Relaxed surfaces of Fe3Co4Al (P4/mmm)

Miller indices refer to the conventional cell with roughly a = 4.0 Å, c = 5.7 Å. A slab's termination, or an adsorbate's site, needn't be the most stable one. Unless it was free, the lattice is the bulk crystal's, which may come from another functional.

A (112) slab (5 Al, 20 Co and 15 Fe atoms, net moment 75.1 μB), relaxed in r2SCAN:
40
Lattice="5.6746 0 0 0 8.0309 0 0 0 22.2154" pbc="T T F"
Al 2.837 2.009 7.035
Fe 0 6.041 7.138
Fe 2.837 6.023 7.1
Co 1.436 7.986 7.134
Co 4.238 7.986 7.134
Fe 0 1.989 7.158
Co 1.4 4.049 7.16
Co 4.274 4.049 7.16
Al 0 0.001 9.115
Fe 2.837 0.002 9.09
Co 1.424 2.032 9.124
Co 4.251 2.032 9.124
Fe 0 4.022 9.089
Fe 2.837 4.019 9.085
Co 1.418 6.006 9.086
Co 4.257 6.006 9.086
Co 1.419 0.031 11.133
Co 4.256 0.031 11.133
Fe 0 2.016 11.108
Fe 2.837 2.016 11.108
Co 1.419 4.002 11.082
Co 4.256 4.002 11.082
Fe 0 6.032 11.108
Al 2.837 6.032 11.108
Fe 0 0.011 13.126
Fe 2.837 0.014 13.13
Co 1.424 2.001 13.091
Co 4.251 2.001 13.091
Al 0 4.032 13.1
Fe 2.837 4.031 13.125
Co 1.418 6.058 13.13
Co 4.257 6.058 13.13
Fe 0 2.044 15.057
Co 1.436 4.078 15.081
Co 4.238 4.078 15.081
Fe 0 6.022 15.078
Fe 2.837 6.041 15.116
Co 1.4 8.015 15.056
Co 4.274 8.015 15.056
Al 2.837 2.024 15.181

A (112) slab with CO2H added as an adsorbate (10 Al, 1 C, 40 Co, 30 Fe, 1 H and 2 O atoms, net moment 148 μB), relaxed in r2SCAN with the first 48 atoms held:
84
Lattice="5.6746 8.0309 0 -5.6746 8.0309 0 0 0 22.2154" pbc="T T F"
Fe -2.837 6.023 5.85
Fe 2.837 6.023 5.85
Al -2.837 10.04 5.785
Al 2.837 10.04 5.785
Fe 0 1.989 5.908
Co -1.4 4.049 5.91
Co 1.4 4.049 5.91
Fe 0 6.041 5.888
Co -4.238 7.986 5.884
Co -1.436 7.986 5.884
Co 1.436 7.986 5.884
Co 4.238 7.986 5.884
Fe 0 10.02 5.908
Co -1.4 12.079 5.91
Co 1.4 12.079 5.91
Fe 0 14.072 5.888
Fe -2.837 4.019 7.835
Fe 0 4.022 7.839
Fe 2.837 4.019 7.835
Co -1.418 6.006 7.836
Co 1.418 6.006 7.836
Fe -2.837 8.033 7.84
Fe 2.837 8.033 7.84
Fe 0 12.053 7.839
Co -1.418 14.037 7.836
Co 1.418 14.037 7.836
Al 0 0.001 7.865
Co -1.424 2.032 7.874
Co 1.424 2.032 7.874
Al 0 8.032 7.865
Co -1.424 10.063 7.874
Co 1.424 10.063 7.874
Co -1.419 4.002 9.832
Co 1.419 4.002 9.832
Co -1.419 12.033 9.832
Co 1.419 12.033 9.832
Fe 0 2.016 9.858
Al -2.837 6.032 9.858
Fe 0 6.032 9.858
Al 2.837 6.032 9.858
Co -4.256 8.062 9.883
Co -1.419 8.062 9.883
Co 1.419 8.062 9.883
Co 4.256 8.062 9.883
Fe -2.837 10.047 9.858
Fe 0 10.047 9.858
Fe 2.837 10.047 9.858
Fe 0 14.063 9.858
Co -4.252 10.036 11.832
Co -1.418 10.015 11.844
Co 1.425 10.028 11.837
Co 4.249 10.043 11.841
Al -0.005 12.058 11.843
Fe -0.008 0.012 11.868
Fe -2.836 4.042 11.891
Al -0.006 4.044 11.854
Fe 2.845 4.026 11.866
Co -4.264 6.055 11.879
Co -1.426 6.063 11.887
Co 1.438 6.056 11.861
Co 4.258 6.057 11.875
Fe -2.833 8.036 11.899
Fe -0.004 8.025 11.9
Fe 2.84 8.047 11.878
Fe -0.003 2.059 13.796
Co 1.475 4.053 13.805
Co -4.32 8.03 13.771
Co 1.432 8.016 13.796
Co 4.271 8.028 13.802
Fe -0.004 10.059 13.801
Co -1.444 12.087 13.821
Co 1.408 12.095 13.809
Fe -0.013 14.048 13.833
Co -1.43 4.12 13.866
Fe -2.951 6.041 13.939
Fe 0.106 5.972 13.856
Fe 2.848 6.04 13.863
Co -1.403 8.012 13.874
Al -2.84 10.044 13.915
Al 2.85 10.079 13.92
C -1.116 5.578 15.377
O -1.834 6.693 15.444
H -0.423 4.224 16.476
O -0.986 5.003 16.585

A (112) slab with CO2H added as an adsorbate (10 Al, 1 C, 40 Co, 30 Fe, 1 H and 2 O atoms, net moment 148.8 μB), relaxed in r2SCAN with the first 48 atoms held:
84
Lattice="5.6746 8.0309 0 -5.6746 8.0309 0 0 0 22.2154" pbc="T T F"
Fe -2.837 6.023 5.85
Fe 2.837 6.023 5.85
Al -2.837 10.04 5.785
Al 2.837 10.04 5.785
Fe 0 1.989 5.908
Co -1.4 4.049 5.91
Co 1.4 4.049 5.91
Fe 0 6.041 5.888
Co -4.238 7.986 5.884
Co -1.436 7.986 5.884
Co 1.436 7.986 5.884
Co 4.238 7.986 5.884
Fe 0 10.02 5.908
Co -1.4 12.079 5.91
Co 1.4 12.079 5.91
Fe 0 14.072 5.888
Fe -2.837 4.019 7.835
Fe 0 4.022 7.839
Fe 2.837 4.019 7.835
Co -1.418 6.006 7.836
Co 1.418 6.006 7.836
Fe -2.837 8.033 7.84
Fe 2.837 8.033 7.84
Fe 0 12.053 7.839
Co -1.418 14.037 7.836
Co 1.418 14.037 7.836
Al 0 0.001 7.865
Co -1.424 2.032 7.874
Co 1.424 2.032 7.874
Al 0 8.032 7.865
Co -1.424 10.063 7.874
Co 1.424 10.063 7.874
Co -1.419 4.002 9.832
Co 1.419 4.002 9.832
Co -1.419 12.033 9.832
Co 1.419 12.033 9.832
Fe 0 2.016 9.858
Al -2.837 6.032 9.858
Fe 0 6.032 9.858
Al 2.837 6.032 9.858
Co -4.256 8.062 9.883
Co -1.419 8.062 9.883
Co 1.419 8.062 9.883
Co 4.256 8.062 9.883
Fe -2.837 10.047 9.858
Fe 0 10.047 9.858
Fe 2.837 10.047 9.858
Fe 0 14.063 9.858
Al -0.008 4.03 11.844
Co -4.25 10.033 11.834
Co -1.425 10.04 11.843
Co 1.424 10.037 11.835
Co 4.254 10.011 11.848
Fe 0.001 0.008 11.878
Fe -2.828 4.03 11.868
Fe 2.844 4.035 11.89
Co -4.254 6.054 11.883
Co -1.417 6.06 11.878
Co 1.414 6.058 11.883
Co 4.255 6.066 11.899
Fe -2.833 8.047 11.878
Fe -0.006 8.045 11.874
Fe 2.833 8.044 11.876
Al -0.012 12.071 11.865
Fe -0.001 2.031 13.801
Co -1.436 4.066 13.83
Co 1.401 4.068 13.807
Fe -0.018 6.021 13.846
Co -4.249 8.02 13.789
Co -1.401 8.035 13.799
Co 1.379 8.017 13.784
Fe 0 10.089 13.802
Co 1.474 12.093 13.807
Fe -2.818 6.041 13.876
Fe 2.718 6.046 13.902
Co 4.268 8.018 13.873
Al 2.845 10.042 13.92
Al -2.841 10.067 13.925
Co -1.433 12.114 13.88
Fe 0.109 14.054 13.854
C 4.285 6.889 15.411
O -1.419 13.608 15.406
H 4.348 8.331 16.597
O 4.322 7.366 16.657

A (112) slab with CO2H added as an adsorbate (10 Al, 1 C, 40 Co, 30 Fe, 1 H and 2 O atoms, net moment 148.8 μB), relaxed in r2SCAN with the first 48 atoms held:
84
Lattice="5.6746 8.0309 0 -5.6746 8.0309 0 0 0 22.2154" pbc="T T F"
Fe -2.837 6.023 5.85
Fe 2.837 6.023 5.85
Al -2.837 10.04 5.785
Al 2.837 10.04 5.785
Fe 0 1.989 5.908
Co -1.4 4.049 5.91
Co 1.4 4.049 5.91
Fe 0 6.041 5.888
Co -4.238 7.986 5.884
Co -1.436 7.986 5.884
Co 1.436 7.986 5.884
Co 4.238 7.986 5.884
Fe 0 10.02 5.908
Co -1.4 12.079 5.91
Co 1.4 12.079 5.91
Fe 0 14.072 5.888
Fe -2.837 4.019 7.835
Fe 0 4.022 7.839
Fe 2.837 4.019 7.835
Co -1.418 6.006 7.836
Co 1.418 6.006 7.836
Fe -2.837 8.033 7.84
Fe 2.837 8.033 7.84
Fe 0 12.053 7.839
Co -1.418 14.037 7.836
Co 1.418 14.037 7.836
Al 0 0.001 7.865
Co -1.424 2.032 7.874
Co 1.424 2.032 7.874
Al 0 8.032 7.865
Co -1.424 10.063 7.874
Co 1.424 10.063 7.874
Co -1.419 4.002 9.832
Co 1.419 4.002 9.832
Co -1.419 12.033 9.832
Co 1.419 12.033 9.832
Fe 0 2.016 9.858
Al -2.837 6.032 9.858
Fe 0 6.032 9.858
Al 2.837 6.032 9.858
Co -4.256 8.062 9.883
Co -1.419 8.062 9.883
Co 1.419 8.062 9.883
Co 4.256 8.062 9.883
Fe -2.837 10.047 9.858
Fe 0 10.047 9.858
Fe 2.837 10.047 9.858
Fe 0 14.063 9.858
Co -4.252 10.041 11.836
Co -1.428 10.027 11.834
Co 1.424 10.019 11.847
Co 4.25 10.033 11.836
Al -0.001 12.058 11.847
Fe 0.001 0.015 11.879
Fe -2.842 4.029 11.87
Al 0.004 4.044 11.865
Fe 2.838 4.036 11.876
Co -4.259 6.057 11.875
Co -1.418 6.057 11.888
Co 1.415 6.062 11.909
Co 4.272 6.056 11.857
Fe -2.846 8.046 11.872
Fe 0.011 8.033 11.893
Fe 2.833 8.041 11.891
Fe 0.002 2.061 13.804
Co -1.459 4.079 13.818
Co -4.278 8.019 13.808
Co -1.443 8.049 13.769
Co 4.295 8.02 13.799
Fe -0.007 10.069 13.796
Co -1.423 12.102 13.822
Co 1.429 12.089 13.823
Fe 0.012 14.05 13.837
Co 1.46 4.052 13.851
Fe -2.863 6.037 13.862
Fe -0.082 6.017 13.909
Fe 2.959 6.026 13.862
Co 1.398 8.039 13.89
Al -2.843 10.06 13.937
Al 2.843 10.061 13.921
C 2.057 6.494 15.54
O 0.798 6.768 15.567
H 3.577 6.41 16.614
O 2.636 6.603 16.734

A (112) slab with CO2H added as an adsorbate (10 Al, 1 C, 40 Co, 30 Fe, 1 H and 2 O atoms, net moment 149 μB), relaxed in r2SCAN with the first 48 atoms held:
84
Lattice="5.6746 8.0309 0 -5.6746 8.0309 0 0 0 22.2154" pbc="T T F"
Fe -2.837 6.023 5.85
Fe 2.837 6.023 5.85
Al -2.837 10.04 5.785
Al 2.837 10.04 5.785
Fe 0 1.989 5.908
Co -1.4 4.049 5.91
Co 1.4 4.049 5.91
Fe 0 6.041 5.888
Co -4.238 7.986 5.884
Co -1.436 7.986 5.884
Co 1.436 7.986 5.884
Co 4.238 7.986 5.884
Fe 0 10.02 5.908
Co -1.4 12.079 5.91
Co 1.4 12.079 5.91
Fe 0 14.072 5.888
Fe -2.837 4.019 7.835
Fe 0 4.022 7.839
Fe 2.837 4.019 7.835
Co -1.418 6.006 7.836
Co 1.418 6.006 7.836
Fe -2.837 8.033 7.84
Fe 2.837 8.033 7.84
Fe 0 12.053 7.839
Co -1.418 14.037 7.836
Co 1.418 14.037 7.836
Al 0 0.001 7.865
Co -1.424 2.032 7.874
Co 1.424 2.032 7.874
Al 0 8.032 7.865
Co -1.424 10.063 7.874
Co 1.424 10.063 7.874
Co -1.419 4.002 9.832
Co 1.419 4.002 9.832
Co -1.419 12.033 9.832
Co 1.419 12.033 9.832
Fe 0 2.016 9.858
Al -2.837 6.032 9.858
Fe 0 6.032 9.858
Al 2.837 6.032 9.858
Co -4.256 8.062 9.883
Co -1.419 8.062 9.883
Co 1.419 8.062 9.883
Co 4.256 8.062 9.883
Fe -2.837 10.047 9.858
Fe 0 10.047 9.858
Fe 2.837 10.047 9.858
Fe 0 14.063 9.858
Co -4.248 10.037 11.826
Co -1.421 10.019 11.836
Co 1.423 10.034 11.832
Co 4.245 10.039 11.841
Al -0.006 12.062 11.843
Fe -0.008 0.013 11.862
Fe -2.828 4.043 11.904
Al -0.018 4.037 11.855
Co -4.256 6.055 11.886
Co -1.427 6.059 11.934
Co 1.416 6.053 11.885
Co 4.255 6.062 11.872
Fe -2.836 8.034 11.885
Fe 0 8.032 11.887
Fe 2.837 8.048 11.874
Fe -2.823 12.058 11.857
Fe 0.021 2.044 13.791
Co 1.487 4.044 13.766
Co -4.308 8.02 13.758
Co 1.419 8.001 13.797
Co 4.271 8.04 13.794
Co -1.401 8.068 13.813
Fe -0.001 10.062 13.804
Co -1.437 12.101 13.829
Co 1.403 12.105 13.808
Fe -0.026 14.054 13.826
Co -1.4 4.053 13.889
Fe 0.094 6.001 13.876
Fe 2.859 6.048 13.863
Al -2.846 10.047 13.93
Al 2.824 10.068 13.918
Fe -2.962 6.065 13.999
O -0.733 4.993 15.633
O -2.512 6.307 15.954
C -1.494 5.711 16.362
H -1.222 5.803 17.42

A (112) slab with CO2H added as an adsorbate (10 Al, 1 C, 40 Co, 30 Fe, 1 H and 2 O atoms, net moment 149.1 μB), relaxed in r2SCAN with the first 48 atoms held:
84
Lattice="5.6746 8.0309 0 -5.6746 8.0309 0 0 0 22.2154" pbc="T T F"
Fe -2.837 6.023 5.85
Fe 2.837 6.023 5.85
Al -2.837 10.04 5.785
Al 2.837 10.04 5.785
Fe 0 1.989 5.908
Co -1.4 4.049 5.91
Co 1.4 4.049 5.91
Fe 0 6.041 5.888
Co -4.238 7.986 5.884
Co -1.436 7.986 5.884
Co 1.436 7.986 5.884
Co 4.238 7.986 5.884
Fe 0 10.02 5.908
Co -1.4 12.079 5.91
Co 1.4 12.079 5.91
Fe 0 14.072 5.888
Fe -2.837 4.019 7.835
Fe 0 4.022 7.839
Fe 2.837 4.019 7.835
Co -1.418 6.006 7.836
Co 1.418 6.006 7.836
Fe -2.837 8.033 7.84
Fe 2.837 8.033 7.84
Fe 0 12.053 7.839
Co -1.418 14.037 7.836
Co 1.418 14.037 7.836
Al 0 0.001 7.865
Co -1.424 2.032 7.874
Co 1.424 2.032 7.874
Al 0 8.032 7.865
Co -1.424 10.063 7.874
Co 1.424 10.063 7.874
Co -1.419 4.002 9.832
Co 1.419 4.002 9.832
Co -1.419 12.033 9.832
Co 1.419 12.033 9.832
Fe 0 2.016 9.858
Al -2.837 6.032 9.858
Fe 0 6.032 9.858
Al 2.837 6.032 9.858
Co -4.256 8.062 9.883
Co -1.419 8.062 9.883
Co 1.419 8.062 9.883
Co 4.256 8.062 9.883
Fe -2.837 10.047 9.858
Fe 0 10.047 9.858
Fe 2.837 10.047 9.858
Fe 0 14.063 9.858
Al 0.005 4.046 11.848
Co -4.249 10.039 11.834
Co -1.424 10.031 11.83
Co 1.424 10.024 11.836
Co 4.25 10.033 11.829
Al 0.004 12.062 11.841
Fe 0.006 0.013 11.869
Fe -2.844 4.028 11.865
Fe 2.837 4.044 11.881
Co -4.256 6.06 11.872
Co -1.411 6.056 11.887
Co 1.423 6.059 11.946
Co 4.254 6.056 11.889
Fe -2.84 8.048 11.873
Fe 0.003 8.028 11.883
Fe 2.835 8.031 11.886
Fe -0.011 2.049 13.803
Co 1.436 4.008 13.817
Co -1.459 4.065 13.79
Fe -2.856 6.043 13.847
Co -4.272 8.028 13.805
Co -1.421 8.024 13.777
Co 4.296 8.021 13.767
Co 1.404 8.088 13.799
Fe -0.009 10.071 13.805
Co -1.418 12.111 13.797
Co 1.433 12.097 13.826
Fe 0.016 14.053 13.822
Al -2.817 10.053 13.931
Al 2.855 10.062 13.93
Fe -0.069 6.013 13.954
Fe 2.92 6.05 14.04
O 0.236 5.983 15.933
O 2.472 6.171 15.955
C 1.345 6.08 16.511
H 1.335 6.085 17.609

A (112) slab with CO2H added as an adsorbate (10 Al, 1 C, 40 Co, 30 Fe, 1 H and 2 O atoms, net moment 148.9 μB), relaxed in r2SCAN with the first 48 atoms held:
84
Lattice="5.6746 8.0309 0 -5.6746 8.0309 0 0 0 22.2154" pbc="T T F"
Fe -2.837 6.023 5.85
Fe 2.837 6.023 5.85
Al -2.837 10.04 5.785
Al 2.837 10.04 5.785
Fe 0 1.989 5.908
Co -1.4 4.049 5.91
Co 1.4 4.049 5.91
Fe 0 6.041 5.888
Co -4.238 7.986 5.884
Co -1.436 7.986 5.884
Co 1.436 7.986 5.884
Co 4.238 7.986 5.884
Fe 0 10.02 5.908
Co -1.4 12.079 5.91
Co 1.4 12.079 5.91
Fe 0 14.072 5.888
Fe -2.837 4.019 7.835
Fe 0 4.022 7.839
Fe 2.837 4.019 7.835
Co -1.418 6.006 7.836
Co 1.418 6.006 7.836
Fe -2.837 8.033 7.84
Fe 2.837 8.033 7.84
Fe 0 12.053 7.839
Co -1.418 14.037 7.836
Co 1.418 14.037 7.836
Al 0 0.001 7.865
Co -1.424 2.032 7.874
Co 1.424 2.032 7.874
Al 0 8.032 7.865
Co -1.424 10.063 7.874
Co 1.424 10.063 7.874
Co -1.419 4.002 9.832
Co 1.419 4.002 9.832
Co -1.419 12.033 9.832
Co 1.419 12.033 9.832
Fe 0 2.016 9.858
Al -2.837 6.032 9.858
Fe 0 6.032 9.858
Al 2.837 6.032 9.858
Co -4.256 8.062 9.883
Co -1.419 8.062 9.883
Co 1.419 8.062 9.883
Co 4.256 8.062 9.883
Fe -2.837 10.047 9.858
Fe 0 10.047 9.858
Fe 2.837 10.047 9.858
Fe 0 14.063 9.858
Al 0.004 4.045 11.847
Co -4.246 10.043 11.834
Co -1.425 10.028 11.834
Co 1.418 10.019 11.842
Co 4.251 10.032 11.825
Al -0.002 12.06 11.847
Fe -2.847 4.028 11.86
Fe 2.84 4.04 11.887
Co -4.259 6.058 11.872
Co -1.417 6.056 11.883
Co 1.418 6.062 11.931
Co 4.256 6.061 11.888
Fe -5.66 8.046 11.863
Fe -2.84 8.047 11.873
Fe 0.008 8.029 11.9
Fe 2.831 8.042 11.887
Co 4.325 8.048 13.749
Fe -0.007 2.054 13.801
Co 1.433 4.023 13.822
Co -1.471 4.059 13.781
Co -4.265 8.027 13.803
Co -1.428 8.024 13.787
Fe -0.003 10.059 13.802
Co -1.423 12.122 13.824
Co 1.428 12.09 13.821
Fe 0.022 14.054 13.834
Fe -2.863 6.041 13.851
Fe -0.107 5.999 13.924
Fe 2.935 6.066 13.943
Co 1.428 8.043 13.862
Al -2.823 10.062 13.934
Al 2.848 10.065 13.912
O 2.101 7.008 15.632
O 0.263 5.768 15.915
C 1.287 6.327 16.347
H 1.524 6.243 17.415

A (112) slab (10 Al, 40 Co and 30 Fe atoms, net moment 148.8 μB), relaxed in r2SCAN with the first 48 atoms held:
80
Lattice="5.6746 8.0309 0 -5.6746 8.0309 0 0 0 22.2154" pbc="T T F"
Fe -2.837 6.023 5.85
Fe 2.837 6.023 5.85
Al -2.837 10.04 5.785
Al 2.837 10.04 5.785
Fe 0 1.989 5.908
Co -1.4 4.049 5.91
Co 1.4 4.049 5.91
Fe 0 6.041 5.888
Co -4.238 7.986 5.884
Co -1.436 7.986 5.884
Co 1.436 7.986 5.884
Co 4.238 7.986 5.884
Fe 0 10.02 5.908
Co -1.4 12.079 5.91
Co 1.4 12.079 5.91
Fe 0 14.072 5.888
Fe -2.837 4.019 7.835
Fe 0 4.022 7.839
Fe 2.837 4.019 7.835
Co -1.418 6.006 7.836
Co 1.418 6.006 7.836
Fe -2.837 8.033 7.84
Fe 2.837 8.033 7.84
Fe 0 12.053 7.839
Co -1.418 14.037 7.836
Co 1.418 14.037 7.836
Al 0 0.001 7.865
Co -1.424 2.032 7.874
Co 1.424 2.032 7.874
Al 0 8.032 7.865
Co -1.424 10.063 7.874
Co 1.424 10.063 7.874
Co -1.419 4.002 9.832
Co 1.419 4.002 9.832
Co -1.419 12.033 9.832
Co 1.419 12.033 9.832
Fe 0 2.016 9.858
Al -2.837 6.032 9.858
Fe 0 6.032 9.858
Al 2.837 6.032 9.858
Co -4.256 8.062 9.883
Co -1.419 8.062 9.883
Co 1.419 8.062 9.883
Co 4.256 8.062 9.883
Fe -2.837 10.047 9.858
Fe 0 10.047 9.858
Fe 2.837 10.047 9.858
Fe 0 14.063 9.858
Co -4.25 10.033 11.842
Co -1.426 10.032 11.842
Co 1.425 10.033 11.842
Co 4.25 10.032 11.842
Fe 0 0.012 11.879
Fe -2.838 4.031 11.877
Al 0 4.033 11.851
Fe 2.837 4.032 11.878
Co -4.258 6.059 11.878
Co -1.418 6.059 11.879
Co 1.418 6.059 11.879
Co 4.257 6.059 11.879
Fe -2.838 8.046 11.882
Fe 0 8.043 11.879
Fe 2.837 8.046 11.883
Al -0.001 12.064 11.851
Fe 0 2.044 13.815
Co -1.437 4.08 13.825
Co 1.434 4.081 13.824
Fe -0.001 6.025 13.833
Co -4.273 8.016 13.803
Co -1.402 8.019 13.801
Co 1.399 8.015 13.802
Co 4.274 8.016 13.802
Fe 0.001 10.078 13.815
Co -1.436 12.114 13.826
Co 1.437 12.111 13.824
Fe 0.002 14.055 13.832
Fe -2.837 6.044 13.871
Fe 2.835 6.042 13.873
Al -2.838 10.06 13.942
Al 2.837 10.057 13.944
